Relaxed point defects in MgCu6Al6 (Immm)

Each is one defect in a periodic cell, named by the atoms that it adds and removes. Nearby atoms may have rearranged, and its site needn't be the most stable one. Unless it was free, the lattice is the bulk crystal's, which may come from another functional.

One Mg vacancy (Al24Cu24Mg3), relaxed in r2SCAN:
51
Lattice="-4.9787 8.4381 0 -4.9787 -8.4381 0 4.9787 0 8.5981" pbc="T T T"
Al -4.979 -5.698 0
Al -4.979 -2.98 0
Cu -7.442 -2.011 0
Cu -2.515 -2.011 0
Mg -4.979 0 0
Cu -7.442 2.011 0
Cu -2.515 2.011 0
Al -4.979 2.98 0
Al -4.979 5.698 0
Al -2.489 -4.219 1.318
Al -2.489 4.219 1.318
Al -7.536 0 1.574
Al -2.421 0 1.574
Cu -6.217 -2.093 2.145
Cu -3.741 -2.093 2.145
Cu -6.217 2.093 2.145
Cu -3.741 2.093 2.145
Cu -3.719 -6.314 2.169
Cu -1.26 -2.124 2.169
Cu -1.26 2.124 2.169
Cu -3.719 6.314 2.169
Al -4.979 -4.219 2.622
Al -4.979 4.219 2.622
Al 0 0 2.911
Al -4.979 0 3.007
Al -2.489 -7.143 4.299
Mg -2.489 -4.219 4.299
Cu -4.979 -2.253 4.295
Cu 0 -2.253 4.303
Al -2.489 -1.295 4.299
Al -2.489 1.295 4.299
Cu -4.979 2.253 4.295
Cu 0 2.253 4.303
Mg -2.489 4.219 4.299
Al -2.489 7.143 4.299
Al 0 0 5.592
Al -4.979 0 5.687
Al 0 -4.219 5.977
Al 0 4.219 5.977
Cu -1.26 -6.314 6.429
Cu -3.719 -2.124 6.429
Cu -3.719 2.124 6.429
Cu -1.26 6.314 6.429
Cu -1.238 -2.093 6.454
Cu 1.238 -2.093 6.454
Cu -1.238 2.093 6.454
Cu 1.238 2.093 6.454
Al -2.558 0 7.024
Al 2.558 0 7.024
Al -2.489 -4.219 7.28
Al -2.489 4.219 7.28

One Cu vacancy (Al24Cu23Mg4), relaxed in r2SCAN:
51
Lattice="-4.9787 8.4381 0 -4.9787 -8.4381 0 4.9787 0 8.5981" pbc="T T T"
Al -4.949 -5.554 0.034
Al -4.973 -2.921 0.009
Cu -7.463 -1.979 0.002
Cu -2.485 -1.962 0.003
Mg -4.986 -0.012 0.003
Cu -7.488 1.972 0.025
Cu -2.481 1.962 0.003
Al -4.988 2.895 0.01
Al -4.985 5.508 0.006
Al -2.505 -4.249 1.329
Al -2.473 4.211 1.324
Al -2.488 0.004 1.68
Al -7.508 0.055 1.674
Cu -6.223 -2.11 2.15
Cu -1.245 -2.11 2.15
Cu -3.734 2.11 2.15
Cu -1.209 2.1 2.139
Cu -3.738 6.349 2.143
Cu -3.731 -2.13 2.156
Cu -6.259 2.119 2.16
Al -4.938 -4.274 2.625
Al -4.98 4.215 2.619
Al -4.995 0.008 2.975
Al 0.015 0.03 2.97
Al -2.519 -7.103 4.265
Mg -2.47 -4.189 4.308
Cu -0.005 -2.257 4.297
Cu -4.984 -2.24 4.297
Al -2.483 -1.289 4.293
Al -2.48 1.324 4.289
Cu 0.02 2.247 4.274
Cu -4.987 2.257 4.296
Mg -2.482 4.231 4.297
Al -2.495 7.14 4.29
Al -4.985 0.007 5.606
Al -0.004 0.007 5.605
Al 0.003 -4.218 5.983
Al 0.004 4.211 5.957
Cu -1.245 -6.329 6.449
Cu -3.734 -2.11 6.449
Cu -1.247 -2.104 6.449
Cu 1.245 -2.11 6.449
Cu -1.245 2.11 6.449
Cu 1.245 2.111 6.444
Cu -1.242 6.323 6.448
Cu -3.734 2.108 6.454
Al -2.494 0.008 6.94
Al 2.486 -0.001 6.914
Al -2.483 -4.226 7.291
Al -2.486 4.212 7.292
Mg -0.019 8.408 8.589

One Al vacancy (Al23Cu24Mg4), relaxed in r2SCAN:
51
Lattice="-4.9787 8.4381 0 -4.9787 -8.4381 0 4.9787 0 8.5981" pbc="T T T"
Mg -4.979 -7.001 0
Al -4.979 -2.911 0
Cu -7.447 -2.02 0
Cu -2.511 -2.02 0
Mg -4.979 0.089 0
Cu -7.377 2.003 0
Cu -2.581 2.003 0
Al -4.979 3.007 0
Al -4.979 5.668 0
Al -2.482 -4.235 1.324
Al -2.496 4.203 1.324
Al -7.524 0.001 1.578
Al -2.433 0.001 1.578
Cu -6.215 -2.104 2.142
Cu -3.742 -2.104 2.142
Cu -6.207 2.086 2.15
Cu -3.75 2.086 2.15
Cu -3.693 -6.29 2.212
Cu -1.262 -2.131 2.164
Cu -1.286 2.148 2.212
Cu -3.716 6.307 2.164
Al -4.979 4.218 2.629
Al -4.979 -4.229 2.654
Al 0 -0.003 2.918
Al -4.979 -0.008 3.001
Al -2.489 -7.163 4.299
Mg -2.489 -4.244 4.299
Cu -4.979 -2.256 4.296
Cu 0 -2.256 4.302
Al -2.489 -1.316 4.299
Al -2.489 1.275 4.299
Cu -4.979 2.234 4.287
Cu 0 2.234 4.311
Mg -2.489 4.194 4.299
Al -2.489 7.122 4.299
Al 0 -0.008 5.597
Al -4.979 -0.003 5.68
Al 0 -4.229 5.944
Al 0 4.218 5.969
Cu -1.286 -6.29 6.386
Cu -3.716 -2.131 6.434
Cu -3.693 2.148 6.386
Cu -1.229 2.086 6.448
Cu 1.229 2.086 6.448
Cu -1.262 6.307 6.434
Cu -1.237 -2.104 6.457
Cu 1.237 -2.104 6.457
Al -2.545 0.001 7.02
Al 2.545 0.001 7.02
Al -2.496 -4.235 7.274
Al -2.482 4.203 7.274
